Relaxed surfaces of PB3Ni12 (Pm)

Miller indices refer to the conventional cell with roughly a = 5.3 Å, b = 6.6 Å, c = 4.4 Å, beta = 89.2°. A slab's termination, or an adsorbate's site, needn't be the most stable one. Unless it was free, the lattice is the bulk crystal's, which may come from another functional.

A (110) slab (9 B, 36 Ni and 3 P atoms), relaxed in PBEsol with the first 16 atoms held:
48
Lattice="4.3673 0 0 0.0747 8.4425 0 0 0 25.4345" pbc="T T F"
Ni 0.695 4.555 11.115
P 2.002 6.284 11.23
Ni 1.693 2.383 11.627
Ni 3.724 0.898 11.714
Ni 1.613 8.341 11.698
Ni 4.026 6.774 11.838
B 4.148 2.834 12.187
Ni 2.925 4.485 12.296
Ni 1.613 6.305 13.339
B 0.397 7.935 13.279
Ni 0.695 1.421 13.64
Ni 0.647 4.005 13.64
Ni 2.925 2.59 13.823
Ni 2.906 8.36 13.805
B 2.514 4.522 14.281
Ni 3.799 6.108 14.32
P 1.834 2.932 6.966
Ni 0.598 1.228 7.186
Ni 1.58 4.979 7.605
Ni 1.693 7.506 7.63
Ni 3.864 3.466 7.682
Ni 3.766 6.094 7.664
B 4.118 7.974 8.042
Ni 2.827 1.183 8.161
B 0.323 4.619 9.119
Ni 1.517 2.977 9.168
Ni 0.563 0.697 9.54
Ni 0.702 6.537 9.559
Ni 2.837 5.04 9.677
Ni 2.936 7.719 9.702
B 2.438 1.208 10.16
Ni 3.706 2.799 10.189
Ni 0.804 7.874 15.224
P 2.015 1.182 15.363
Ni 1.734 5.676 15.736
Ni 3.789 4.208 15.813
Ni 1.6 3.212 15.877
Ni 4.058 1.672 15.983
B 4.22 6.103 16.319
Ni 3.032 7.789 16.327
Ni 1.642 1.124 17.511
B 0.468 2.777 17.581
Ni 0.759 7.263 17.737
Ni 0.742 4.706 17.767
Ni 2.934 3.248 17.867
Ni 2.947 5.882 17.858
B 2.677 7.816 18.224
Ni 3.817 0.901 18.269

A (110) slab (9 B, 36 Ni and 3 P atoms), relaxed in PBEsol with the first 16 atoms held:
48
Lattice="4.3673 0 0 0.0747 8.4425 0 0 0 25.3716" pbc="T T F"
B 0.322 4.611 11.115
Ni 1.539 2.981 11.175
Ni 0.573 0.681 11.476
Ni 0.695 6.539 11.476
Ni 2.831 5.036 11.642
Ni 2.925 7.708 11.659
B 2.439 1.198 12.117
Ni 3.724 2.784 12.156
Ni 0.695 4.555 13.076
P 2.002 6.284 13.191
Ni 1.693 2.383 13.588
Ni 3.724 0.898 13.675
Ni 1.613 8.341 13.659
Ni 4.026 6.774 13.799
B 4.148 2.834 14.148
Ni 2.925 4.485 14.257
B 0.265 1.162 7.098
Ni 1.542 8.078 7.116
Ni 0.518 3.117 7.344
Ni 2.737 1.71 7.456
Ni 0.59 5.806 7.537
Ni 2.789 4.412 7.565
B 2.494 6.325 7.93
Ni 3.732 7.94 7.996
Ni 0.633 1.23 9.004
P 1.909 2.983 9.005
Ni 1.7 7.494 9.457
Ni 1.543 5.015 9.592
Ni 3.708 6.038 9.55
Ni 3.935 3.464 9.671
B 4.146 7.96 10.026
Ni 2.856 1.179 10.134
B 0.356 7.965 15.235
Ni 1.562 6.313 15.286
Ni 0.664 3.975 15.573
Ni 0.753 1.402 15.664
Ni 2.955 2.516 15.702
Ni 2.868 8.412 15.837
B 2.541 4.411 16.226
Ni 3.718 6.07 16.184
Ni 0.694 7.783 17.221
P 1.845 1.046 17.694
Ni 1.661 3.133 17.67
Ni 3.858 4.203 17.739
Ni 1.683 5.555 17.665
Ni 3.949 1.637 17.774
B 4.186 6.095 18.075
Ni 2.907 7.55 18.154

A (101) slab (12 B, 48 Ni and 4 P atoms), relaxed in PBEsol with the first 25 atoms held:
64
Lattice="6.5737 0 0 0 6.8182 0 0 0 27.2953" pbc="T T F"
Ni 2.076 3.714 11.16
Ni 4.497 3.714 11.16
P 0 0.297 11.712
B 0 4.061 12.121
Ni 2.07 1.111 12.241
Ni 4.504 1.111 12.241
B 3.287 2.751 12.486
Ni 1.307 5.585 12.452
Ni 5.266 5.585 12.452
B 3.287 6.451 12.909
Ni 1.274 3.137 13.35
Ni 5.299 3.137 13.35
Ni 3.287 4.514 13.519
Ni 0 0.965 13.776
Ni 3.287 1.847 14.334
Ni 0 5.115 14.497
Ni 2.076 6.464 14.553
Ni 4.497 6.464 14.553
P 0 3.047 15.105
B 0 6.81 15.514
Ni 2.07 3.86 15.634
Ni 4.504 3.86 15.634
Ni 1.307 1.516 15.845
Ni 5.266 1.516 15.845
B 3.287 5.501 15.879
Ni 0 2.274 7.132
Ni 3.287 3.099 7.788
Ni 2.075 0.985 7.872
Ni 4.499 0.985 7.872
Ni 0 6.521 7.854
P 0 4.378 7.998
Ni 2.046 5.244 8.75
Ni 4.528 5.244 8.75
B 0 1.396 8.843
B 3.287 0.009 9.11
Ni 1.295 2.938 9.067
Ni 5.279 2.938 9.067
B 3.287 3.84 9.556
Ni 1.281 0.376 10.001
Ni 5.292 0.376 10.001
Ni 3.287 1.796 10.125
Ni 0 4.961 10.289
Ni 3.287 5.892 10.919
Ni 0 2.363 11.095
B 3.287 2.38 16.273
Ni 1.238 5.894 16.809
Ni 5.336 5.894 16.809
Ni 3.287 0.448 16.892
Ni 0 3.749 17.148
Ni 3.287 4.622 17.663
Ni 0 1.111 17.886
Ni 2.068 2.454 17.881
Ni 4.506 2.454 17.881
P 0 6.016 18.813
B 0 2.836 18.917
Ni 2.091 6.692 19.022
Ni 4.482 6.692 19.022
B 3.287 1.454 19.196
Ni 1.311 4.371 19.212
Ni 5.263 4.371 19.212
B 3.287 5.198 19.533
Ni 1.292 1.917 20.022
Ni 5.281 1.917 20.022
Ni 3.287 3.264 19.957

A (011) slab (9 B, 36 Ni and 3 P atoms), relaxed in PBEsol with the first 16 atoms held:
48
Lattice="5.2979 0 0 -0.0616 7.8919 0 0 0 24.0196" pbc="T T F"
Ni 2.602 7.338 10.627
Ni 0.256 3.332 10.717
Ni 3.613 1.682 10.898
Ni 4.459 5.658 10.958
B 2.116 2.939 11.31
B 0.723 6.911 11.271
Ni 1.158 1.169 11.612
Ni 1.767 5.199 11.659
Ni 3.613 3.806 12.308
Ni 4.459 7.685 12.305
P 4.806 2.03 12.678
B 3.355 5.986 12.663
Ni 1.767 7.216 12.999
Ni 1.158 3.347 13.058
Ni 2.828 1.556 13.392
Ni 5.234 5.521 13.364
Ni 2.689 1.739 7.252
Ni 3.419 4.093 7.327
Ni 0.112 5.732 7.257
Ni 4.587 0.135 7.403
B 2.012 5.438 7.646
B 0.757 1.448 7.682
Ni 1.136 3.528 7.854
Ni 1.635 7.538 7.918
Ni 4.525 2.218 8.685
Ni 3.497 6.231 8.672
B 3.335 0.492 8.939
P 4.763 4.429 8.966
Ni 1.745 1.722 9.404
Ni 1.112 5.747 9.457
Ni 5.218 0.026 9.751
Ni 2.782 3.961 9.769
Ni 2.599 5.006 14.222
Ni 0.371 0.976 14.312
Ni 4.465 3.308 14.515
Ni 3.691 7.243 14.529
B 0.739 4.515 15.026
B 2.22 0.554 15.075
Ni 0.99 6.674 15.236
Ni 1.936 2.783 15.273
Ni 3.811 1.469 16.021
Ni 4.373 5.349 15.991
B 3.453 3.544 16.262
Ni 1.052 1.024 16.638
Ni 1.983 4.853 16.56
P 4.769 7.45 16.586
Ni 0.089 3.267 16.677
Ni 2.69 7.189 16.743

A (001) slab (9 B, 36 Ni and 3 P atoms), relaxed in PBEsol with the first 18 atoms held:
48
Lattice="5.2979 0 0 0 6.5737 0 0 0 26.5863" pbc="T T F"
P 4.806 0 10.863
B 0.785 3.287 11.357
Ni 2.828 0 11.72
Ni 4.52 2.07 11.79
Ni 4.52 4.504 11.79
Ni 1.828 2.076 12.627
Ni 1.828 4.497 12.627
Ni 0.317 0 12.876
B 3.417 3.287 13.029
B 2.178 0 13.587
Ni 3.674 1.274 13.939
Ni 5.295 3.287 13.869
Ni 3.674 5.299 13.939
Ni 1.219 1.307 14.818
Ni 1.219 5.266 14.818
Ni 2.725 3.287 14.951
P 4.867 0 15.229
B 0.847 3.287 15.724
Ni 3.12 0 7.514
Ni 4.405 2.036 7.541
B 0.529 3.287 7.463
Ni 4.405 4.538 7.541
Ni 1.786 2.027 8.138
Ni 1.786 4.546 8.138
Ni 0.127 0 8.489
B 3.308 3.287 8.673
B 2.018 0 9.063
Ni 5.235 3.287 9.524
Ni 3.554 1.271 9.618
Ni 3.554 5.302 9.618
Ni 1.158 1.301 10.415
Ni 1.158 5.273 10.415
Ni 2.654 3.287 10.602
Ni 2.897 0 16.088
Ni 4.572 2.057 16.162
Ni 4.572 4.516 16.162
Ni 1.953 2.059 16.983
Ni 1.953 4.515 16.983
Ni 0.388 0 17.204
B 3.555 3.287 17.442
B 2.273 0 17.983
Ni 0.149 3.287 18.13
Ni 3.789 1.279 18.42
Ni 3.789 5.295 18.42
Ni 1.234 1.279 19.115
Ni 2.504 3.287 19.053
Ni 1.234 5.295 19.115
P 4.943 0 19.712

A (010) slab (6 B, 24 Ni and 2 P atoms), relaxed in PBEsol with the first 12 atoms held:
32
Lattice="4.3673 0 0 0.0747 5.2973 0 0 0 26.3646" pbc="T T F"
Ni 3.877 0.201 11.494
B 0.247 2.052 11.494
Ni 2.756 2.728 11.494
P 1.927 4.718 11.494
Ni 1.464 1.076 12.801
Ni 0.62 3.543 12.768
Ni 3.649 1.716 13.57
Ni 2.85 4.419 13.564
B 2.364 0.69 14.78
Ni 1.618 2.579 14.78
B 4.073 3.298 14.78
Ni 0.573 5.164 14.78
Ni 3.668 1.738 7.097
Ni 2.882 4.403 7.1
Ni 1.561 2.562 8.137
B 2.385 0.697 8.199
B 4.071 3.313 8.242
Ni 0.618 5.162 8.195
Ni 3.644 1.708 9.445
Ni 2.839 4.417 9.453
Ni 1.463 1.077 10.177
Ni 0.625 3.533 10.208
Ni 3.658 1.742 15.991
Ni 2.858 4.401 15.992
Ni 1.466 0.981 16.754
Ni 0.639 3.627 16.765
B 0.188 2.046 17.907
Ni 3.748 0.223 18.043
Ni 2.695 2.747 18.03
P 1.852 4.695 18.321
Ni 1.364 1.232 19.242
Ni 0.365 3.474 19.209

A (100) slab (6 B, 24 Ni and 2 P atoms), relaxed in PBEsol with the first 11 atoms held:
32
Lattice="4.3673 0 0 0 6.5737 0 0 0 24.1278" pbc="T T F"
B 4.148 3.287 10.421
Ni 0.695 1.274 10.666
Ni 0.695 5.299 10.666
Ni 2.925 2.07 11.542
Ni 2.925 4.504 11.542
P 2.002 0 11.84
Ni 0.647 3.287 12.287
Ni 4.026 0 12.622
B 2.514 3.287 13.11
Ni 1.613 1.307 13.496
Ni 1.613 5.266 13.496
Ni 0.644 3.287 7.288
Ni 3.716 0 7.561
B 2.46 3.287 7.854
Ni 1.591 1.248 8.097
Ni 1.591 5.326 8.097
Ni 3.704 2.07 8.846
Ni 3.704 4.504 8.846
B 0.421 0 9.132
Ni 1.67 3.287 9.689
Ni 2.845 0 9.867
Ni 3.793 2.081 14.15
Ni 3.793 4.492 14.15
B 0.41 0 14.486
Ni 1.679 3.287 14.978
Ni 2.912 0 15.131
B 4.242 3.287 15.767
Ni 0.756 1.257 15.995
Ni 0.756 5.316 15.995
Ni 2.933 2.04 16.609
Ni 2.933 4.533 16.609
P 2.177 0 17.176

A (10-1) slab (12 B, 48 Ni and 4 P atoms), relaxed in PBEsol with the first 24 atoms held:
64
Lattice="6.5737 0 0 0 6.9132 0 0 0 26.5893" pbc="T T F"
B 3.287 5.876 10.979
B 3.287 2.059 11.346
Ni 1.274 5.101 11.522
Ni 5.299 5.101 11.522
Ni 2.076 0.448 11.671
Ni 4.497 0.448 11.671
P 0 3.361 11.769
B 0 6.483 12.195
Ni 2.07 2.997 12.668
Ni 4.504 2.997 12.668
Ni 0 1.462 12.818
Ni 3.287 5.198 12.906
Ni 0 4.353 13.683
Ni 3.287 1.083 13.791
Ni 1.307 6.449 13.754
Ni 5.266 6.449 13.754
B 3.287 3.07 14.326
B 3.287 6.166 14.692
Ni 1.274 2.295 14.869
Ni 5.299 2.295 14.869
Ni 2.076 4.555 15.018
Ni 4.497 4.555 15.018
P 0 0.555 15.116
B 0 3.677 15.541
Ni 0 3.162 7.111
Ni 1.405 5.193 7.097
Ni 5.169 5.193 7.097
Ni 3.287 6.741 7.362
B 3.287 1.764 7.798
B 3.287 4.859 8.035
Ni 1.295 1.03 8.116
Ni 5.279 1.03 8.116
Ni 2.095 3.277 8.276
Ni 4.479 3.277 8.276
P 0 6.207 8.284
B 0 2.392 8.831
Ni 0 4.32 9.447
Ni 2.054 5.812 9.359
Ni 4.519 5.812 9.359
Ni 3.287 1.055 9.621
Ni 0 0.221 10.291
Ni 1.301 2.353 10.386
Ni 5.273 2.353 10.386
Ni 3.287 3.888 10.443
Ni 2.067 0.199 16.008
Ni 4.506 0.199 16.008
Ni 0 5.58 16.144
Ni 3.287 2.383 16.282
Ni 0 1.579 16.993
Ni 1.278 3.675 17.112
Ni 5.296 3.675 17.112
Ni 3.287 5.205 17.119
B 3.287 0.341 17.63
B 3.287 3.35 18.03
Ni 1.235 6.422 18.214
Ni 5.339 6.422 18.214
Ni 2.051 1.754 18.448
Ni 4.522 1.754 18.448
P 0 4.729 18.634
B 0 0.911 18.809
Ni 0 2.743 19.334
Ni 2.085 4.298 19.273
Ni 4.489 4.298 19.273
Ni 3.287 6.488 19.372

A (111) slab (12 B, 48 Ni and 4 P atoms), relaxed in PBEsol with the first 25 atoms held:
64
Lattice="6.8182 0 0 2.7495 7.3977 0 0 0 25.8785" pbc="T T F"
B 6.816 6.358 10.781
Ni 5.707 0.154 11.121
Ni 4.453 2.515 11.06
B 3.116 6.164 11.157
P 6.521 2.236 11.601
Ni 1.233 0.735 11.659
Ni 5.054 5.884 11.699
B 2.758 2.048 11.965
Ni 3.104 4.334 12.063
Ni 7.721 5.51 12.423
Ni 3.682 0.352 12.472
Ni 1.233 3.058 12.858
Ni 5.707 3.833 13.02
Ni 3.104 6.486 13.173
Ni 5.853 1.289 13.435
Ni 3.682 2.617 13.641
B 4.067 4.802 13.796
Ni 1.703 0.959 14.075
Ni 5.707 5.995 14.136
B 7.185 4.608 14.172
P 3.771 0.68 14.616
Ni 2.304 4.328 14.714
Ni 8.051 6.576 14.674
B 6.826 0.492 14.98
Ni 7.173 2.778 15.078
Ni 6.014 2.161 7.287
Ni 4.475 6.873 7.251
Ni 4.536 4.442 7.467
Ni 2.379 5.826 7.709
B 6.877 0.478 7.849
Ni 1.644 1.733 8.139
Ni 7.27 4.064 8.1
B 3.146 0.398 8.201
P 2.555 3.775 8.251
Ni 4.012 2.248 8.606
Ni 5.06 0.054 8.695
B 5.538 3.602 8.909
Ni 5.944 5.886 8.952
Ni 6.458 1.895 9.518
Ni 3.683 7.044 9.476
Ni 3.955 4.58 9.825
Ni 8.446 5.388 9.995
Ni 3.117 0.643 10.171
Ni 1.876 2.903 10.347
Ni 6.439 4.178 10.613
Ni 4.9 3.959 15.48
Ni 3.696 6.232 15.548
Ni 5.3 1.507 15.85
Ni 2.913 2.279 15.977
Ni 7.087 4.951 16.137
Ni 5.84 7.151 16.404
Ni 0.848 1.045 16.788
B 1.258 3.262 16.818
Ni 2.898 4.51 17.083
Ni 8.437 6.793 17.089
B 4.274 3.079 17.312
Ni 6.253 2.878 17.6
Ni 5.228 5.058 17.723
P 3.568 6.454 17.836
Ni 4.41 1.213 18.006
B 6.748 6.386 18.024
Ni 2.357 2.482 18.263
Ni 7.687 4.674 18.37
Ni 2.454 0.075 18.652

A (021) slab (12 B, 48 Ni and 4 P atoms), relaxed in PBEsol with the first 24 atoms held:
64
Lattice="5.2979 0 0 -0.1232 10.9312 0 0 0 24.3012" pbc="T T F"
Ni 3.551 4.264 10.273
B 0.662 7.538 10.328
Ni 2.767 1.782 10.546
Ni 1.096 3.582 10.828
Ni 3.49 10.174 10.862
Ni 0.256 0.859 11.241
B 3.294 6.202 11.333
Ni 1.035 9.452 11.365
Ni 4.397 7.923 11.56
B 2.116 0.29 11.669
Ni 5.172 5.53 11.839
Ni 1.705 7.251 12.059
Ni 4.459 2.971 12.242
Ni 2.602 4.666 12.489
P 4.683 9.909 12.657
Ni 1.767 2.306 12.751
Ni 3.613 0.775 12.899
B 0.723 4.049 12.954
Ni 2.705 9.224 13.172
Ni 1.158 0.093 13.454
Ni 3.551 6.685 13.489
Ni 0.194 8.301 13.867
B 3.355 2.713 13.959
Ni 1.096 5.963 13.991
Ni 4.413 9.902 7.112
P 4.672 5.937 7.349
Ni 2.678 0.542 7.466
Ni 1.632 9.246 7.577
Ni 3.524 7.721 7.701
B 0.77 0.067 7.774
Ni 2.74 5.293 8.016
Ni 3.482 2.745 8.229
Ni 1.017 7.044 8.159
Ni 1.139 2.033 8.605
Ni 0.186 4.384 8.62
B 3.222 9.745 8.685
Ni 4.538 0.515 8.96
B 2.043 3.783 9.05
Ni 5.103 8.989 9.238
Ni 1.605 10.757 9.511
Ni 4.41 6.455 9.625
Ni 2.532 8.151 9.83
P 4.766 2.481 9.945
Ni 1.698 5.802 10.13
Ni 4.445 4.443 14.177
B 2.068 7.742 14.366
Ni 5.225 2.044 14.493
Ni 1.809 3.732 14.666
Ni 4.343 10.456 14.779
Ni 2.61 1.244 15.096
Ni 1.777 9.726 15.34
P 4.728 6.428 15.376
Ni 3.601 8.232 15.609
B 0.738 0.507 15.66
Ni 2.736 5.737 15.798
Ni 1.074 7.553 16.085
Ni 3.719 3.207 16.174
Ni 0.32 4.764 16.354
B 3.327 10.151 16.501
Ni 1.051 2.467 16.623
B 2.104 4.101 16.649
Ni 4.411 0.982 16.748
Ni -0.061 9.673 16.814
Ni 1.943 0.305 17.22

A (11-1) slab (12 B, 48 Ni and 4 P atoms), relaxed in PBEsol with the first 26 atoms held:
64
Lattice="6.9132 0 0 -2.8061 7.3765 0 0 0 25.6781" pbc="T T F"
Ni 1.11 2.793 10.633
P 0.746 5.045 10.77
Ni 3.024 1.199 11.081
B 4.537 4.852 11.15
Ni -0.994 6.293 11.129
B 1.037 0.956 11.558
Ni 3.659 6.94 11.625
Ni 2.645 4.569 11.706
B 4.854 0.79 11.884
Ni 4.571 2.98 11.946
Ni -0.246 4.177 12.476
Ni 1.11 6.482 12.511
Ni -0.448 1.721 12.724
Ni 1.812 2.503 12.955
Ni 4.571 5.31 13.133
Ni 1.715 0.082 13.275
Ni 3.916 1.274 13.615
P 3.552 3.527 13.753
B 0.43 3.334 14.132
Ni 1.812 4.775 14.111
Ni 3.024 7.057 14.063
B 1.037 6.815 14.54
Ni -0.448 5.422 14.607
Ni 5.451 3.051 14.688
Ni 0.464 1.462 14.929
B -2.059 6.648 14.866
Ni 3.044 5.475 7.214
Ni 1.56 1.129 7.282
Ni 3.158 3.049 7.457
P -2.046 6.538 7.586
Ni 5.172 4.312 7.791
Ni 5.926 0.456 8.132
Ni 0.049 2.701 8.247
B 1.659 6.482 8.154
B 4.989 2.399 8.441
Ni 3.594 0.97 8.614
Ni -0.216 6.089 8.712
B 1.984 2.328 8.879
Ni 1.654 4.48 8.857
Ni 3.912 5.717 9.489
Ni 1.08 0.598 9.569
Ni 3.623 3.231 9.764
Ni -0.999 4.019 10.018
Ni 1.78 6.802 10.14
Ni 5.759 1.602 10.264
Ni 2.658 2.624 15.519
Ni 3.911 4.979 15.471
Ni 2.363 0.196 15.697
Ni 4.644 1.011 15.917
Ni 0.516 3.773 16.069
Ni 1.722 5.96 16.201
Ni 4.015 7.129 16.699
P -0.501 1.987 16.834
Ni -1.06 5.512 17.018
Ni 4.665 3.342 17.099
B 3.375 1.845 17.341
B 3.881 5.208 17.463
Ni 1.462 1.551 17.604
Ni 2.38 3.859 17.618
B 0.809 5.179 17.803
Ni 0.383 7.235 17.877
Ni 5.088 1.209 18.296
Ni -0.073 3.514 18.351
Ni 2.463 6.163 18.42

A (301) slab (21 B, 84 Ni and 7 P atoms), relaxed in PBEsol with the first 48 atoms held:
112
Lattice="6.5737 0 0 0 14.063 0 0 0 24.5447" pbc="T T F"
Ni 2.076 0.808 10.299
Ni 4.497 0.808 10.299
B 3.287 10.622 10.28
Ni 3.287 12.664 10.335
Ni 1.307 3.07 10.529
Ni 5.266 3.07 10.529
B 3.287 4.05 10.511
Ni 0 5.635 10.627
Ni 3.287 6.676 10.69
P 0 8.099 10.786
Ni 2.07 9.067 10.857
Ni 4.504 9.067 10.857
Ni 1.274 11.376 10.851
Ni 5.299 11.376 10.851
Ni 0 13.662 10.901
B 0 1.576 10.974
B 3.287 0.604 11.925
Ni 2.076 4.854 11.945
Ni 4.497 4.854 11.945
Ni 3.287 2.647 11.98
Ni 1.307 7.116 12.174
Ni 5.266 7.116 12.174
B 3.287 8.095 12.156
Ni 0 9.68 12.272
Ni 3.287 10.722 12.335
P 0 12.145 12.431
Ni 1.274 1.359 12.496
Ni 5.299 1.359 12.496
Ni 0 3.645 12.546
Ni 2.07 13.112 12.503
Ni 4.504 13.112 12.503
B 0 5.621 12.619
B 3.287 4.65 13.57
Ni 3.287 6.692 13.625
Ni 2.076 8.899 13.59
Ni 4.497 8.899 13.59
Ni 1.307 11.161 13.819
Ni 5.266 11.161 13.819
B 3.287 12.141 13.801
Ni 0 13.726 13.918
Ni 3.287 0.705 13.98
P 0 2.127 14.077
Ni 2.07 3.095 14.148
Ni 4.504 3.095 14.148
Ni 1.274 5.405 14.141
Ni 5.299 5.405 14.141
Ni 0 7.691 14.191
B 0 9.667 14.265
Ni 2.047 6.77 7.114
Ni 4.526 6.77 7.114
B 3.287 2.625 7.173
Ni 3.287 4.653 7.213
P 0 0.078 7.295
Ni 1.289 9.125 7.268
Ni 5.285 9.125 7.268
B 3.287 9.975 7.37
Ni 0 11.399 7.438
Ni 1.349 3.308 7.531
Ni 5.225 3.308 7.531
B 0 7.612 7.547
Ni 2.067 1.018 7.589
Ni 4.507 1.018 7.589
Ni 3.287 12.652 7.6
Ni 0 5.616 7.67
B 3.287 6.555 8.636
Ni 3.287 8.597 8.699
Ni 2.081 10.845 8.655
Ni 4.493 10.845 8.655
Ni 1.259 13.135 8.818
Ni 5.315 13.135 8.818
B 3.287 0.026 8.863
Ni 0 1.581 8.939
Ni 3.287 2.616 9.122
P 0 3.992 9.07
Ni 1.247 7.367 9.201
Ni 5.327 7.367 9.201
Ni 2.042 5.04 9.25
Ni 4.532 5.04 9.25
Ni 0 9.656 9.281
B 0 11.657 9.342
B 3.287 8.612 15.152
Ni 3.287 10.668 15.174
Ni 2.085 12.908 15.25
Ni 4.489 12.908 15.25
Ni 1.327 1.116 15.431
Ni 5.246 1.116 15.431
B 3.287 2.182 15.484
Ni 0 3.734 15.52
Ni 3.287 4.622 15.651
P 0 6.206 15.814
Ni 2.062 7.129 15.837
Ni 4.512 7.129 15.837
Ni 1.251 9.451 15.783
Ni 5.323 9.451 15.783
Ni 0 11.712 15.873
B 0 13.708 15.947
Ni 3.287 0.698 16.84
Ni 1.995 2.892 16.886
Ni 4.579 2.892 16.886
B 3.287 6.058 16.918
B 3.287 12.752 16.947
Ni 1.342 5.158 17.12
Ni 5.232 5.158 17.12
Ni 3.287 8.967 17.056
Ni 0 7.905 17.157
Ni 2.059 11.179 17.226
Ni 4.515 11.179 17.226
Ni 0 1.604 17.361
Ni 1.284 13.513 17.396
Ni 5.29 13.513 17.396
B 0 3.567 17.452
P 0 10.195 17.503

A (120) slab (12 B, 48 Ni and 4 P atoms), relaxed in PBEsol with the first 24 atoms held:
64
Lattice="4.3673 0 0 0.1494 12.4684 0 0 0 24.9373" pbc="T T F"
Ni 2.831 3.354 10.436
Ni 1.539 1.26 10.676
B 4.223 10.072 10.737
Ni 3.799 8.089 10.931
Ni 1.613 7.14 11.247
P 2.002 5.044 11.485
Ni 3.724 1.399 11.667
Ni 0.722 11.658 11.721
Ni 0.695 3.374 11.949
Ni 4.026 5.708 11.897
B 2.589 12.357 12.155
Ni 3 10.383 12.362
Ni 0.769 9.219 12.576
B 0.397 7.28 12.872
Ni 2.925 3.699 13.087
Ni 1.693 1.494 13.151
Ni 2.906 7.855 13.229
B 4.148 2.105 13.53
Ni 1.613 5.761 13.469
Ni 3.724 0.122 13.724
Ni 1.688 11.641 14.04
P 2.076 9.545 14.278
Ni 0.647 3.691 14.514
Ni 3.799 5.9 14.46
Ni 0.52 12.464 7.118
B 0.341 10.6 7.489
Ni 2.964 7.191 7.611
Ni 1.675 5.104 7.703
Ni 2.808 11.24 7.729
Ni 1.609 9.195 7.896
B 4.133 5.594 8.009
Ni 3.726 3.72 8.163
P 1.872 0.605 8.525
Ni 1.534 2.692 8.478
Ni 3.814 9.35 8.83
Ni 0.664 7.163 8.907
Ni 3.87 1.263 9.076
Ni 0.762 11.376 9.256
B 2.51 7.852 9.383
Ni 2.932 5.877 9.616
Ni 0.695 4.729 9.828
B 0.323 2.782 10.071
Ni 2.994 11.696 10.299
Ni 1.786 9.468 10.36
Ni 0.79 7.845 14.718
Ni 4.119 10.208 14.664
B 2.568 4.336 14.989
Ni 2.934 2.342 15.1
Ni 0.749 1.265 15.379
B 0.437 11.802 15.632
Ni 2.996 8.172 15.761
Ni 1.707 5.919 15.983
Ni 2.953 12.397 16.136
B 4.224 6.608 16.288
Ni 1.702 10.252 16.329
Ni 3.87 4.663 16.525
Ni 1.69 3.612 16.773
Ni 3.874 10.261 17.134
Ni 0.735 8.177 17.216
P 1.882 1.581 17.343
Ni 3.979 2.237 17.264
Ni 0.766 12.309 17.452
B 2.633 8.825 17.554
Ni 2.974 6.922 17.771

A (210) slab (15 B, 60 Ni and 5 P atoms), relaxed in PBEsol with the first 28 atoms held:
80
Lattice="4.3673 0 0 0.0747 14.1745 0 0 0 27.1822" pbc="T T F"
Ni 3.724 6.792 11.627
Ni 2.925 13.906 11.676
Ni 2.831 9.097 11.791
Ni 3.951 2.055 11.903
Ni 0.695 10.583 12.07
Ni 1.539 3.594 12.226
Ni 3.724 4.547 12.532
Ni 2.925 11.649 12.585
Ni 0.647 13.056 12.822
Ni 1.693 5.992 12.881
Ni 0.695 8.219 13.023
Ni 1.539 1.169 13.203
B 4.148 6.261 13.548
B 0.322 2.746 13.62
P 2.002 9.84 13.636
B 2.514 13.363 13.585
Ni 3.724 0.695 14.084
Ni 2.925 7.808 14.132
Ni 2.831 2.999 14.247
Ni 4.026 10.132 14.36
Ni 0.695 4.486 14.527
Ni 1.613 11.671 14.683
Ni 2.925 5.551 15.042
Ni 3.799 12.624 14.989
Ni 0.647 6.958 15.279
Ni 1.768 14.07 15.338
Ni 0.695 2.122 15.479
Ni 1.613 9.246 15.66
Ni 3.614 0.206 7.241
Ni 1.483 1.496 7.404
Ni 3.667 2.589 7.733
Ni 1.59 3.93 8.091
Ni 1.647 13.282 8.232
Ni 0.596 6.137 8.276
B 4.033 4.286 8.62
P 1.849 7.822 8.552
B 0.34 0.66 8.725
B 2.381 11.448 8.85
Ni 2.818 5.824 9.213
Ni 3.783 12.839 9.156
Ni 2.787 0.986 9.383
Ni 3.891 8.118 9.412
Ni 1.626 9.682 9.611
Ni 0.623 2.449 9.666
Ni 2.866 3.564 10.137
Ni 3.759 10.636 10.065
Ni 0.571 4.977 10.388
Ni 1.688 12.105 10.478
Ni 0.616 0.121 10.607
Ni 1.538 7.301 10.693
B 2.442 5.287 11.136
B 0.336 8.879 11.095
B 4.141 12.343 11.107
P 1.937 1.754 11.194
B 4.15 0.113 16.031
B 2.508 7.263 16.02
P 2.006 3.745 16.098
B 0.396 10.845 16.089
Ni 2.94 1.696 16.516
Ni 3.789 8.802 16.512
Ni 2.901 11.099 16.712
Ni 4.043 4.038 16.835
Ni 0.757 12.564 17.045
Ni 1.587 5.537 17.17
Ni 3.779 6.524 17.379
Ni 2.919 13.642 17.573
Ni 0.663 0.851 17.722
Ni 1.685 7.947 17.714
Ni 0.752 10.259 17.96
Ni 1.65 3.086 18.146
B 2.583 1.25 18.369
B 4.136 8.232 18.383
P 2.193 11.833 18.626
B 0.462 4.602 18.69
Ni 3.826 2.674 18.827
Ni 2.903 9.753 18.927
Ni 2.935 5 19.085
Ni 0.753 6.376 19.388
Ni 2.955 7.422 19.712
Ni 0.821 8.721 19.889
